Relaxed point defects in Ag2CdSiTe4 (Pc)

Each is one defect in a periodic cell, named by the atoms that it adds and removes. Nearby atoms may have rearranged, and its site needn't be the most stable one. Unless it was free, the lattice is the bulk crystal's, which may come from another functional.

One Te vacancy (Ag12Cd6Si6Te23, charge +2), relaxed in r2SCAN:
47
Lattice="-7.3696 7.69 -0.0098 -7.3844 0 -8.9292 -7.3548 -7.69 8.9096" pbc="T T T"
Te -13.625 6.271 -8.723
Cd -11.098 2.511 -6.857
Ag -14.948 5.125 -6.522
Ag -11.116 -1.131 -4.538
Si -14.748 1.306 -4.48
Ag -11.061 6.601 -4.49
Te -6.492 -1.027 -4.433
Te -9.959 1.395 -4.417
Si -7.618 1.073 -3.858
Cd -14.917 -2.474 -2.368
Te -13.91 2.372 -2.34
Te -6.533 2.563 -2.253
Ag -18.503 2.656 -2.322
Cd -7.406 -2.642 -2.21
Te -10.224 -2.457 -2.176
Ag -11.17 2.553 -2.199
Te -10.333 5.191 -2.147
Cd -7.53 5.323 -2.138
Te -17.501 0.96 -0.334
Te -13.527 -1.556 -0.084
Si -11.016 -1.318 -0.078
Te -2.805 1.002 -0.096
Te -10.145 1.06 -0.101
Si -18.464 -1.367 -0.04
Te -6.247 -1.382 0.019
Si -3.732 -1.364 -0.02
Ag -14.717 0.938 0.008
Ag -7.365 1.145 0.119
Cd -10.202 -5.149 1.907
Te -17.609 -2.465 2.093
Te -10.227 -2.386 2.096
Cd -11.111 2.457 2.125
Te -10.276 5.184 2.075
Ag -7.466 -2.546 2.23
Ag -15.003 -1.772 2.156
Te -13.967 2.463 2.271
Te -6.531 2.549 2.396
Te -9.872 -6.273 4.442
Te -6.501 -1.067 4.375
Si -14.705 1.32 4.419
Te -13.83 -1.068 4.487
Ag -11.057 -1.062 4.469
Te -9.881 1.428 4.458
Te -6.482 -5.136 6.451
Ag -11.106 -5.189 6.689
Te -10.35 -2.543 6.781
Ag -7.522 -6.938 8.19

One Te vacancy (Ag12Cd6Si6Te23, charge -2), loosely relaxed in r2SCAN:
47
Lattice="-7.3696 7.69 -0.0098 -7.3844 0 -8.9292 -7.3548 -7.69 8.9096" pbc="T T T"
Ag -14.77 5.09 -6.656
Cd -10.776 1.809 -5.41
Ag -10.955 6.51 -4.682
Te -6.403 -0.99 -4.605
Si -14.846 1.395 -4.591
Ag -11.172 -0.857 -4.506
Si -7.7 1.325 -4.488
Ag -11.179 2.41 -2.714
Cd -7.305 -2.439 -2.436
Te -6.437 2.426 -2.417
Te -14.006 2.458 -2.42
Cd -14.865 -2.487 -2.309
Te -10.222 -2.345 -2.266
Ag -18.483 2.688 -2.274
Cd -7.371 5.069 -2.263
Te -10.248 5.109 -2.184
Te -10.223 1.152 -0.292
Te -6.176 -1.354 -0.063
Si -11.063 -1.255 -0.136
Si -3.63 -1.305 -0.058
Te -17.575 1.05 -0.13
Si -18.444 -1.369 -0.026
Te -13.585 -1.414 -0.012
Ag -14.795 1.091 -0.022
Ag -7.379 1.252 -0.044
Te -6.244 6.364 -0.004
Ag -14.837 -6.497 0.074
Te -2.878 1.062 0.308
Te -10.177 -2.438 1.946
Te -17.654 -2.701 1.967
Cd -11.054 2.575 2.042
Ag -7.399 -2.523 2.142
Te -2.829 -2.38 2.132
Cd -11.113 -5.205 2.157
Ag -14.914 -2.587 2.222
Te -13.937 2.499 2.306
Te -6.463 2.475 2.323
Te -13.9 -5.164 2.367
Ag -11.108 -1.159 4.316
Te -13.906 -1.056 4.375
Te -6.609 -1.024 4.373
Si -14.739 1.343 4.44
Te -9.998 1.403 4.413
Te -9.899 -6.261 4.544
Te -6.524 -5.204 6.561
Te -10.322 -2.5 6.743
Ag -11.018 -5.237 6.956

One Te vacancy (Ag12Cd6Si6Te23, charge +1, atomic moments summing to 0.5 μB), relaxed in r2SCAN:
47
Lattice="-7.3696 7.69 -0.0098 -7.3844 0 -8.9292 -7.3548 -7.69 8.9096" pbc="T T T"
Te -13.63 6.28 -8.752
Cd -11.049 2.445 -6.711
Ag -14.895 5.134 -6.506
Ag -11.114 -1.139 -4.543
Si -14.74 1.322 -4.462
Ag -11.136 6.611 -4.502
Te -6.525 -1.012 -4.434
Te -9.95 1.369 -4.371
Si -7.425 1.36 -4.367
Cd -14.918 -2.463 -2.362
Te -13.937 2.381 -2.299
Ag -18.492 2.651 -2.332
Cd -7.371 -2.582 -2.243
Te -10.21 -2.461 -2.161
Te -6.621 2.49 -2.246
Ag -11.188 2.583 -2.21
Te -10.322 5.217 -2.149
Cd -7.494 5.202 -2.138
Te -17.5 0.958 -0.324
Te -13.519 -1.626 -0.051
Si -11.012 -1.332 -0.067
Te -10.154 1.05 -0.115
Te -2.843 1.041 -0.096
Si -18.469 -1.375 -0.038
Te -6.24 -1.384 0.038
Si -3.723 -1.342 -0.023
Ag -14.712 0.869 0.035
Ag -7.371 1.15 0.15
Cd -10.196 -5.171 1.935
Te -17.622 -2.472 2.087
Te -10.225 -2.401 2.111
Cd -11.093 2.479 2.105
Te -10.241 5.198 2.066
Ag -7.458 -2.57 2.234
Ag -15.036 -1.728 2.177
Te -13.962 2.441 2.283
Te -6.514 2.541 2.413
Te -6.505 -1.064 4.382
Si -14.71 1.313 4.442
Te -9.88 1.418 4.444
Te -9.878 -6.279 4.476
Te -13.839 -1.073 4.512
Ag -11.064 -1.075 4.495
Te -6.481 -5.136 6.468
Ag -11.237 -5.19 6.678
Te -10.343 -2.563 6.792
Ag -7.562 -6.929 8.209

One Te vacancy (Ag12Cd6Si6Te23, charge -1, atomic moments summing to 0.6 μB), relaxed in r2SCAN:
47
Lattice="-7.3696 7.69 -0.0098 -7.3844 0 -8.9292 -7.3548 -7.69 8.9096" pbc="T T T"
Ag -14.786 5.043 -6.712
Te -13.714 2.483 -6.543
Cd -10.623 1.764 -5.481
Ag -11.014 6.562 -4.708
Te -6.503 -0.977 -4.626
Si -14.794 1.385 -4.569
Ag -11.127 -0.941 -4.537
Si -7.625 1.358 -4.51
Ag -11.103 2.402 -2.702
Cd -7.322 -2.464 -2.405
Te -6.534 2.449 -2.421
Te -13.928 2.456 -2.426
Cd -14.857 -2.481 -2.313
Ag -18.5 2.64 -2.277
Cd -7.408 5.147 -2.295
Te -10.225 -2.386 -2.248
Te -10.277 5.151 -2.225
Te -10.185 1.127 -0.269
Te -6.187 -1.357 -0.055
Si -11.054 -1.272 -0.122
Si -3.647 -1.339 -0.059
Te -17.587 1.051 -0.108
Ag -14.846 -6.512 0.031
Si -18.455 -1.363 -0.027
Te -13.582 -1.396 -0.018
Ag -14.794 1.115 -0.031
Te -6.253 6.354 -0.008
Ag -7.34 1.245 0.051
Te -2.874 1.037 0.28
Te -17.687 -2.681 1.989
Te -10.201 -2.456 1.975
Cd -11.092 2.514 2.055
Te -10.196 5.245 2.09
Cd -11.14 -5.213 2.179
Ag -14.955 -2.489 2.217
Ag -7.426 -2.515 2.159
Te -13.972 -5.119 2.344
Te -13.962 2.511 2.312
Ag -11.097 -1.138 4.336
Te -13.897 -1.027 4.361
Te -6.551 -1.023 4.371
Si -14.764 1.357 4.442
Te -9.945 1.408 4.418
Te -9.93 -6.245 4.564
Te -6.538 -5.199 6.558
Te -10.325 -2.5 6.752
Ag -11.065 -5.218 6.969

One Cd vacancy (Ag12Cd5Si6Te24, charge -1, atomic moments summing to 0.7 μB), relaxed in r2SCAN:
47
Lattice="-7.3696 7.69 -0.0098 -7.3844 0 -8.9292 -7.3548 -7.69 8.9096" pbc="T T T"
Cd -11.11 2.493 -6.788
Ag -14.795 5.171 -6.691
Ag -11.091 -1.131 -4.568
Te -6.503 -1.023 -4.514
Si -14.764 1.316 -4.45
Si -7.399 1.378 -4.541
Ag -11.049 6.771 -4.545
Te -9.943 1.399 -4.431
Te -6.538 2.436 -2.373
Cd -14.773 -2.545 -2.266
Cd -7.454 -2.474 -2.3
Te -13.946 2.467 -2.336
Cd -7.378 5.167 -2.312
Ag -11.166 2.623 -2.233
Te -10.258 5.261 -2.204
Te -10.303 -2.467 -2.145
Ag -18.436 2.519 -2.092
Si -18.402 -1.315 -0.064
Si -3.696 -1.329 -0.063
Te -10.189 1.089 -0.089
Te -2.799 1.05 -0.127
Te -6.225 -1.441 0.044
Te -13.605 -1.34 0.013
Si -11.056 -1.314 0.008
Ag -7.39 1.101 -0.007
Te -6.201 6.311 -0.009
Ag -14.883 1.149 0.064
Ag -14.73 -6.489 0.156
Te -17.645 1.082 0.154
Te -10.336 -2.722 1.94
Te -10.184 5.209 2.028
Te -17.575 -2.479 2.066
Ag -14.805 -2.678 2.201
Cd -11.103 2.478 2.198
Ag -7.618 -2.531 2.26
Te -13.685 -5.204 2.413
Te -13.922 2.526 2.383
Te -6.596 2.492 2.357
Te -9.877 -6.104 4.172
Ag -10.993 -1.212 4.194
Te -13.843 -1.07 4.347
Te -6.508 -1.07 4.39
Si -14.773 1.304 4.469
Te -9.922 1.35 4.556
Ag -11.077 -5.218 6.521
Te -6.504 -5.274 6.598
Te -10.251 -2.494 6.731

One Si vacancy (Ag12Cd6Si5Te24, charge -4), loosely relaxed in r2SCAN:
47
Lattice="-7.3696 7.69 -0.0098 -7.3844 0 -8.9292 -7.3548 -7.69 8.9096" pbc="T T T"
Te -13.594 6.401 -8.857
Cd -11.209 2.353 -6.574
Ag -14.675 5.121 -6.531
Ag -11.088 -0.839 -4.58
Ag -11.235 6.473 -4.562
Te -6.578 -0.923 -4.508
Si -14.785 1.319 -4.469
Te -9.722 1.501 -4.486
Cd -7.277 -2.52 -2.487
Ag -11.194 2.528 -2.477
Te -6.537 2.413 -2.419
Te -13.954 2.402 -2.331
Cd -14.797 -2.51 -2.247
Te -10.233 -2.426 -2.178
Ag -18.495 2.627 -2.226
Cd -7.32 4.99 -2.122
Te -10.23 5.187 -2.13
Te -10.181 1.082 -0.174
Si -11.038 -1.301 -0.074
Te -17.527 1.053 -0.101
Ag -7.322 1.164 -0.141
Te -13.564 -1.4 0.045
Te -6.195 -1.435 -0.03
Si -18.438 -1.33 -0.029
Si -3.664 -1.325 -0.05
Te -2.787 1.051 -0.025
Ag -14.706 -6.379 0.109
Ag -14.762 1.103 0.054
Te -17.566 -2.539 2.004
Te -10.191 -2.464 2.033
Cd -11.298 -5.169 2.087
Cd -11.039 2.542 2.087
Te -10.155 5.252 2.074
Ag -14.781 -2.712 2.228
Ag -7.429 -2.515 2.215
Te -6.679 2.413 2.298
Te -13.906 2.504 2.352
Te -13.959 -5.271 2.474
Te -13.965 -1.09 4.433
Ag -11.174 -1.142 4.365
Te -6.51 -1.071 4.422
Si -14.795 1.308 4.439
Te -9.936 -6.286 4.459
Te -9.943 1.378 4.473
Te -6.53 -5.231 6.548
Ag -11.212 -5.137 6.783
Te -10.254 -2.481 6.769

One Si vacancy (Ag12Cd6Si5Te24, charge -3, atomic moments summing to 0.7 μB), relaxed in r2SCAN:
47
Lattice="-7.3696 7.69 -0.0098 -7.3844 0 -8.9292 -7.3548 -7.69 8.9096" pbc="T T T"
Cd -11.177 2.355 -6.545
Ag -14.73 5.2 -6.54
Ag -11.098 -0.821 -4.552
Ag -11.188 6.52 -4.561
Te -6.538 -0.894 -4.475
Si -14.794 1.324 -4.473
Te -9.664 1.483 -4.469
Ag -11.198 2.49 -2.486
Cd -7.308 -2.5 -2.447
Te -6.517 2.375 -2.376
Cd -14.808 -2.512 -2.254
Te -13.963 2.422 -2.345
Te -10.239 -2.425 -2.182
Ag -18.494 2.628 -2.225
Cd -7.373 4.988 -2.206
Te -10.26 5.171 -2.138
Te -10.183 1.087 -0.17
Si -11.037 -1.302 -0.073
Te -17.534 1.042 -0.105
Ag -7.342 1.155 -0.066
Te -13.563 -1.397 0.032
Te -6.2 -1.425 -0.007
Si -18.444 -1.336 -0.02
Si -3.669 -1.324 -0.044
Ag -14.766 1.102 0.044
Te -2.803 1.056 -0.03
Te -6.238 6.347 0.044
Ag -14.719 -6.426 0.095
Te -17.573 -2.532 2.028
Te -10.188 -2.463 2.03
Cd -11.285 -5.152 2.069
Cd -11.043 2.535 2.098
Te -10.179 5.264 2.089
Ag -14.775 -2.736 2.201
Ag -7.432 -2.531 2.227
Te -13.908 2.497 2.345
Te -6.656 2.497 2.333
Te -13.949 -5.304 2.455
Te -9.913 -6.281 4.433
Te -13.946 -1.104 4.405
Ag -11.155 -1.144 4.359
Te -6.512 -1.059 4.416
Si -14.772 1.302 4.438
Te -9.945 1.379 4.477
Te -6.527 -5.239 6.551
Ag -11.167 -5.158 6.717
Te -10.274 -2.488 6.775

One interstitial Te atom (Ag12Cd6Si6Te25, charge -2), loosely relaxed in r2SCAN:
49
Lattice="-7.3696 7.69 -0.0098 -7.3844 0 -8.9292 -7.3548 -7.69 8.9096" pbc="T T T"
Te -13.49 6.243 -8.847
Cd -11.012 2.601 -6.87
Ag -14.747 5.292 -6.505
Te -13.881 2.614 -6.441
Ag -11.023 -1.105 -4.614
Te -9.937 1.435 -4.594
Ag -11.094 6.915 -4.589
Si -7.284 1.711 -4.539
Te -6.499 -0.777 -4.432
Si -14.651 1.322 -4.398
Cd -14.739 -2.646 -2.335
Cd -7.402 -2.433 -2.329
Ag -18.274 2.528 -2.288
Te -13.811 2.509 -2.317
Ag -10.965 2.621 -2.295
Te -10.244 -2.477 -2.197
Te -10.382 5.395 -2.248
Cd -7.463 5.406 -2.249
Te -7.698 2.606 -1.901
Ag -5.049 2.119 -1.516
Te -2.932 1.08 -0.252
Te -13.599 -1.425 -0.059
Si -18.311 -1.277 -0.073
Si -3.747 -1.326 -0.056
Te -10.06 0.89 -0.139
Si -11.07 -1.42 -0.018
Te -17.482 1.11 -0.043
Ag -14.679 1.147 0.026
Te -6.253 -1.527 0.109
Ag -7.117 1.062 0.315
Te -14.426 -5.363 1.784
Te -10.255 -2.688 2.013
Te -10.106 5.226 1.986
Cd -11.563 -5.283 2.065
Te -17.575 -2.346 2.112
Cd -10.857 2.451 2.052
Ag -14.792 -2.622 2.169
Ag -7.514 -2.706 2.346
Te -13.664 2.467 2.269
Te -13.663 -1.222 4.335
Si -14.491 1.187 4.313
Te -9.557 -6.16 4.363
Te -6.431 -1.08 4.394
Te -9.79 1.267 4.439
Ag -10.85 -1.35 4.489
Te -12.443 -4.72 4.757
Te -6.27 -5.299 6.406
Te -10.163 -2.677 6.924
Ag -7.493 -6.816 8.356

One interstitial Te atom (Ag12Cd6Si6Te25, charge -1, atomic moments summing to 0.6 μB), loosely relaxed in r2SCAN:
49
Lattice="-7.3696 7.69 -0.0098 -7.3844 0 -8.9292 -7.3548 -7.69 8.9096" pbc="T T T"
Cd -11.047 2.628 -6.86
Te -13.89 2.608 -6.462
Ag -14.757 5.277 -6.528
Ag -11.01 -1.086 -4.609
Te -9.89 1.451 -4.621
Si -7.276 1.615 -4.628
Ag -11.063 6.879 -4.631
Te -6.467 -0.83 -4.449
Si -14.651 1.331 -4.413
Cd -14.745 -2.598 -2.343
Cd -7.376 -2.454 -2.311
Te -13.771 2.507 -2.346
Ag -18.338 2.56 -2.311
Ag -10.929 2.585 -2.291
Te -10.218 -2.466 -2.202
Te -10.384 5.362 -2.23
Cd -7.494 5.442 -2.243
Te -7.643 2.565 -1.895
Ag -5.035 1.951 -1.47
Te -2.869 1.06 -0.185
Te -13.572 -1.416 -0.061
Si -18.305 -1.287 -0.111
Te -10.106 0.927 -0.079
Te -17.465 1.099 -0.112
Si -11.05 -1.423 -0.036
Si -3.724 -1.334 -0.03
Ag -14.675 1.139 -0.043
Te -6.236 -1.516 0.111
Te -6.094 6.214 0.069
Ag -7.225 1.02 0.349
Te -14.224 -5.381 1.781
Te -10.26 -2.646 2.036
Te -10.112 5.212 2.013
Cd -11.347 -5.361 2.134
Ag -14.747 -2.668 2.138
Te -17.525 -2.35 2.068
Cd -10.936 2.466 2.128
Te -13.761 2.504 2.222
Ag -7.527 -2.635 2.356
Te -13.75 -1.16 4.313
Si -14.574 1.248 4.262
Te -6.412 -1.059 4.396
Te -9.676 -6.109 4.473
Ag -10.933 -1.303 4.48
Te -9.793 1.282 4.456
Te -12.608 -4.656 4.916
Te -6.329 -5.273 6.36
Te -10.171 -2.663 6.869
Ag -7.421 -6.797 8.378

One interstitial Te atom (Ag12Cd6Si6Te25, charge -3, atomic moments summing to 0.6 μB), loosely relaxed in r2SCAN:
49
Lattice="-7.3696 7.69 -0.0098 -7.3844 0 -8.9292 -7.3548 -7.69 8.9096" pbc="T T T"
Te -13.463 6.242 -8.842
Cd -11.049 2.589 -6.851
Ag -14.737 5.336 -6.489
Te -13.925 2.63 -6.438
Ag -11.053 -1.138 -4.64
Te -10.025 1.396 -4.602
Ag -11.065 6.957 -4.597
Si -7.284 1.768 -4.542
Te -6.468 -0.775 -4.416
Si -14.655 1.314 -4.393
Cd -14.755 -2.666 -2.332
Cd -7.382 -2.427 -2.35
Ag -18.262 2.516 -2.277
Te -13.818 2.5 -2.305
Ag -10.962 2.633 -2.308
Te -10.393 5.405 -2.258
Te -10.234 -2.484 -2.219
Cd -7.464 5.429 -2.238
Te -7.715 2.659 -1.842
Ag -5.08 2.009 -1.569
Te -10.053 0.884 -0.165
Te -2.936 1.092 -0.249
Te -13.599 -1.445 -0.065
Si -3.74 -1.322 -0.058
Si -11.067 -1.431 -0.036
Si -18.278 -1.255 -0.049
Te -17.465 1.141 -0.004
Ag -14.665 1.129 0.022
Te -6.255 -1.522 0.105
Ag -7.121 1.064 0.331
Te -14.393 -5.383 1.722
Te -10.264 -2.699 2
Cd -10.832 2.427 2.047
Te -10.094 5.211 1.978
Cd -11.564 -5.309 2.138
Te -17.562 -2.353 2.134
Ag -14.783 -2.667 2.162
Ag -7.527 -2.705 2.326
Te -13.65 2.474 2.252
Te -13.673 -1.21 4.323
Si -14.481 1.198 4.294
Te -9.535 -6.116 4.4
Te -6.458 -1.106 4.396
Te -9.801 1.237 4.447
Ag -10.872 -1.373 4.478
Te -12.413 -4.591 4.802
Te -6.255 -5.306 6.394
Te -10.171 -2.655 6.932
Ag -7.499 -6.843 8.33

One interstitial Ag atom (Ag13Cd6Si6Te24, charge +1), relaxed in r2SCAN:
49
Lattice="-7.3696 7.69 -0.0098 -7.3844 0 -8.9292 -7.3548 -7.69 8.9096" pbc="T T T"
Cd -11.154 2.304 -6.736
Ag -14.849 5.178 -6.68
Ag -11.026 6.623 -4.659
Ag -11.06 -1.069 -4.611
Te -6.46 -1.03 -4.542
Si -14.757 1.334 -4.453
Si -7.379 1.327 -4.446
Te -9.899 1.434 -4.376
Cd -14.801 -2.457 -2.296
Cd -7.392 -2.474 -2.3
Te -13.925 2.477 -2.339
Te -6.557 2.459 -2.337
Ag -18.468 2.674 -2.266
Cd -7.481 5.147 -2.303
Te -10.239 -2.406 -2.196
Ag -11.169 2.615 -2.192
Te -10.307 5.247 -2.221
Si -18.497 -1.361 -0.119
Si -11.028 -1.289 -0.079
Si -3.684 -1.331 -0.071
Te -17.607 1.046 -0.091
Te -2.777 1.041 -0.098
Te -10.16 1.088 -0.095
Ag -14.733 -6.548 0.002
Te -13.553 -1.417 0.02
Te -6.202 -1.384 0.009
Ag -14.778 1.099 -0.019
Te -6.266 6.284 -0.021
Ag -7.379 1.132 0.067
Te -17.653 -2.578 1.961
Te -10.161 -2.441 2.019
Te -10.208 5.213 2.028
Cd -11.144 -5.091 2.167
Ag -7.406 -2.511 2.25
Cd -11.062 2.487 2.164
Ag -14.852 -2.563 2.267
Ag -16.064 -0.022 2.255
Te -13.966 -5.174 2.354
Te -13.916 2.527 2.363
Te -6.582 2.532 2.384
Ag -11.07 -1.106 4.3
Te -13.866 -1.003 4.417
Te -6.467 -1.034 4.407
Te -9.871 -6.205 4.536
Si -14.693 1.411 4.512
Te -9.897 1.406 4.515
Te -6.476 -5.163 6.626
Te -10.27 -2.452 6.7
Ag -11.174 -5.07 6.786

One interstitial Si atom (Ag12Cd6Si7Te24, charge +4), relaxed in r2SCAN:
49
Lattice="-7.3696 7.69 -0.0098 -7.3844 0 -8.9292 -7.3548 -7.69 8.9096" pbc="T T T"
Cd -11.148 2.213 -6.867
Ag -14.876 5.145 -6.814
Te -6.558 -0.943 -4.707
Ag -11.04 -1.08 -4.572
Si -14.758 1.319 -4.525
Si -7.454 1.426 -4.469
Ag -11.206 6.47 -4.463
Te -9.958 1.463 -4.431
Te -13.937 2.573 -2.469
Cd -7.414 -2.322 -2.397
Cd -14.779 -2.405 -2.304
Te -6.504 2.396 -2.339
Ag -18.396 2.694 -2.264
Te -10.25 -2.383 -2.181
Ag -11.213 2.492 -2.198
Te -10.336 5.125 -2.195
Cd -7.528 5.004 -2.138
Ag -14.702 0.981 -0.378
Te -2.744 0.949 -0.229
Si -18.464 -1.452 -0.098
Si -3.716 -1.403 -0.078
Si -10.996 -1.243 -0.072
Te -10.129 1.112 -0.09
Te -6.229 -1.463 0.001
Ag -7.342 1.062 0.042
Te -6.228 6.438 -0.025
Te -13.534 -1.466 0.074
Te -17.533 1.01 0.083
Ag -14.752 -6.42 0.18
Te -10.096 -2.395 2.021
Te -10.251 5.195 2.049
Te -17.771 -2.602 2.055
Si -15.795 0.334 2.062
Cd -11.36 -4.863 2.214
Cd -11.005 2.462 2.174
Ag -7.348 -2.586 2.266
Te -6.579 2.53 2.322
Te -14.165 -4.837 2.396
Te -13.988 2.374 2.446
Ag -15.091 -2.073 2.453
Te -9.776 -6.485 4.274
Ag -11.001 -1.16 4.323
Te -6.439 -1.051 4.383
Te -13.755 -1.065 4.648
Te -9.904 1.358 4.553
Si -14.596 1.339 4.737
Ag -11.099 -5.193 6.646
Te -6.409 -5.128 6.748
Te -10.235 -2.538 6.718

One interstitial Si atom (Ag12Cd6Si7Te24, charge +3, atomic moments summing to 0.7 μB), loosely relaxed in r2SCAN:
49
Lattice="-7.3696 7.69 -0.0098 -7.3844 0 -8.9292 -7.3548 -7.69 8.9096" pbc="T T T"
Cd -11.152 2.23 -6.82
Ag -14.874 5.134 -6.744
Te -6.549 -0.964 -4.652
Ag -11.039 -1.071 -4.596
Si -14.757 1.329 -4.533
Si -7.433 1.403 -4.473
Ag -11.187 6.462 -4.453
Te -9.941 1.458 -4.412
Te -13.918 2.582 -2.485
Cd -7.432 -2.343 -2.364
Te -6.497 2.411 -2.352
Cd -14.798 -2.409 -2.313
Ag -18.419 2.683 -2.268
Te -10.268 -2.385 -2.185
Ag -11.193 2.533 -2.192
Cd -7.494 5.037 -2.156
Te -10.302 5.143 -2.177
Ag -14.726 1.007 -0.41
Te -2.76 0.975 -0.18
Si -18.484 -1.44 -0.082
Si -3.705 -1.386 -0.072
Si -11.014 -1.255 -0.068
Te -10.135 1.099 -0.105
Te -6.219 -1.453 0.005
Te -17.565 1.021 0.037
Ag -7.346 1.072 0.013
Te -6.247 6.402 0.009
Te -13.555 -1.443 0.059
Ag -14.76 -6.449 0.179
Te -10.118 -2.413 2.02
Si -15.795 0.287 2.048
Te -10.242 5.196 2.048
Te -17.748 -2.598 2.057
Cd -11.32 -4.929 2.205
Cd -11.018 2.47 2.153
Ag -7.368 -2.563 2.26
Te -6.58 2.518 2.306
Te -14.116 -4.892 2.397
Ag -15.04 -2.15 2.431
Te -13.987 2.392 2.413
Te -9.797 -6.461 4.314
Ag -10.992 -1.145 4.33
Te -6.445 -1.04 4.383
Te -9.902 1.38 4.533
Te -13.76 -1.035 4.625
Si -14.605 1.362 4.704
Ag -11.092 -5.195 6.655
Te -6.437 -5.132 6.742
Te -10.257 -2.527 6.731

One interstitial Si atom (Ag12Cd6Si7Te24, charge +1, atomic moments summing to 0.5 μB), loosely relaxed in r2SCAN:
49
Lattice="-7.3696 7.69 -0.0098 -7.3844 0 -8.9292 -7.3548 -7.69 8.9096" pbc="T T T"
Cd -11.145 2.268 -6.707
Ag -14.859 5.172 -6.685
Ag -11.05 -1.081 -4.553
Te -6.477 -1.035 -4.553
Si -14.759 1.314 -4.471
Ag -11.067 6.654 -4.465
Si -7.383 1.318 -4.439
Te -9.899 1.443 -4.345
Te -13.916 2.477 -2.379
Cd -14.833 -2.478 -2.273
Cd -7.351 -2.469 -2.308
Te -6.54 2.441 -2.334
Ag -18.533 2.657 -2.319
Cd -7.48 5.114 -2.286
Te -10.164 -2.464 -2.228
Te -10.305 5.207 -2.162
Ag -11.176 2.568 -2.137
Si -18.493 -1.325 -0.108
Si -10.965 -1.344 -0.121
Te -10.128 1.049 -0.077
Te -2.776 1.038 -0.081
Te -17.646 1.092 -0.089
Ag -14.716 1.108 -0.081
Ag -14.736 -6.563 -0.026
Te -13.509 -1.423 0.013
Te -6.201 -1.407 0.029
Si -3.686 -1.335 -0.035
Te -6.251 6.277 -0.022
Ag -7.353 1.115 0.064
Te -10.156 -2.473 2.014
Si -15.844 -0.219 2.005
Te -17.723 -2.494 2.065
Te -10.222 5.199 2.06
Cd -11.145 -5.126 2.212
Ag -14.868 -2.673 2.18
Cd -11.075 2.458 2.166
Te -13.966 -5.234 2.339
Ag -7.415 -2.515 2.282
Te -13.945 2.512 2.343
Te -6.572 2.529 2.374
Ag -11.115 -1.126 4.28
Te -13.934 -1.064 4.375
Te -6.461 -1.049 4.431
Si -14.8 1.348 4.451
Te -9.903 1.365 4.511
Te -9.958 -6.177 4.577
Te -6.531 -5.198 6.563
Te -10.307 -2.445 6.724
Ag -11.164 -5.066 6.81

Te in place of one Ag atom (Ag11Cd6Si6Te25, charge +3), loosely relaxed in r2SCAN:
48
Lattice="-7.3696 7.69 -0.0098 -7.3844 0 -8.9292 -7.3548 -7.69 8.9096" pbc="T T T"
Cd -11.253 2.658 -6.908
Ag -14.85 5.166 -6.722
Ag -11.108 6.671 -4.717
Te -6.51 -1.059 -4.564
Si -14.773 1.244 -4.56
Te -9.867 1.352 -4.643
Ag -11.08 -1.151 -4.543
Si -7.279 1.347 -4.468
Cd -14.817 -2.571 -2.303
Ag -18.494 2.549 -2.259
Te -14.087 2.483 -2.346
Te -6.533 2.486 -2.344
Cd -7.348 5.219 -2.307
Te -10.249 -2.51 -2.192
Cd -7.436 -2.277 -2.242
Te -11.192 2.485 -2.212
Te -10.265 5.516 -2.222
Si -11.094 -1.473 -0.057
Si -18.425 -1.311 -0.101
Te -17.559 1.07 -0.102
Ag -7.339 1.125 -0.055
Ag -14.686 -6.572 -0.01
Te -13.597 -1.428 -0.023
Si -3.737 -1.287 0.025
Te -2.749 1.035 -0.006
Te -6.2 6.276 0.017
Te -6.243 -1.417 0.112
Te -10.137 0.933 0.067
Ag -14.802 1.047 0.094
Te -17.537 -2.435 2
Te -10.2 5.199 2.047
Te -10.19 -2.524 2.051
Cd -11.065 -5.267 2.22
Ag -14.793 -2.57 2.215
Te -13.919 -5.186 2.324
Ag -7.46 -2.586 2.326
Te -13.965 2.484 2.35
Te -6.664 2.517 2.314
Cd -11.163 2.552 2.306
Ag -11.104 -1.203 4.342
Te -13.87 -1.066 4.347
Te -6.457 -1.082 4.42
Si -14.727 1.311 4.468
Te -9.9 1.306 4.512
Te -9.889 -6.27 4.595
Te -6.49 -5.251 6.569
Te -10.263 -2.477 6.737
Ag -11.097 -5.094 6.821

Te in place of one Ag atom (Ag11Cd6Si6Te25, charge +1), loosely relaxed in r2SCAN:
48
Lattice="-7.3696 7.69 -0.0098 -7.3844 0 -8.9292 -7.3548 -7.69 8.9096" pbc="T T T"
Ag -14.842 5.13 -6.743
Cd -11.082 2.341 -6.603
Ag -11.033 6.617 -4.772
Te -6.446 -1.08 -4.608
Ag -10.992 -0.865 -4.646
Si -14.815 1.288 -4.571
Si -7.321 1.301 -4.579
Te -9.776 1.58 -4.236
Te -6.424 2.417 -2.457
Cd -14.766 -2.556 -2.333
Cd -7.516 -2.169 -2.281
Te -14.458 2.531 -2.314
Ag -18.432 2.567 -2.253
Cd -7.379 5.073 -2.347
Te -10.332 -2.431 -2.232
Te -10.305 5.356 -2.227
Te -11.779 2.827 -1.595
Si -18.428 -1.404 -0.099
Te -17.566 0.983 -0.104
Ag -7.243 1.16 -0.09
Ag -14.714 -6.613 -0.033
Te -13.578 -1.444 -0.011
Si -11.067 -1.422 -0.047
Si -3.691 -1.262 -0.029
Te -10.06 0.926 0.025
Te -2.771 1.08 -0.023
Te -6.217 6.229 -0.047
Te -6.217 -1.403 0.076
Ag -14.807 1.002 0.193
Te -17.579 -2.593 1.974
Te -10.179 -2.568 2.03
Te -10.205 5.245 2.046
Cd -11.06 -5.298 2.179
Ag -14.837 -2.585 2.207
Cd -11.12 2.539 2.155
Te -13.88 -5.197 2.256
Ag -7.436 -2.525 2.334
Te -6.551 2.503 2.329
Te -13.941 2.514 2.354
Ag -11.102 -1.203 4.297
Te -13.877 -1.097 4.351
Te -6.407 -1.018 4.425
Si -14.701 1.298 4.448
Te -9.952 1.326 4.441
Te -9.857 -6.299 4.535
Te -6.461 -5.262 6.55
Ag -11.039 -5.1 6.746
Te -10.222 -2.476 6.702
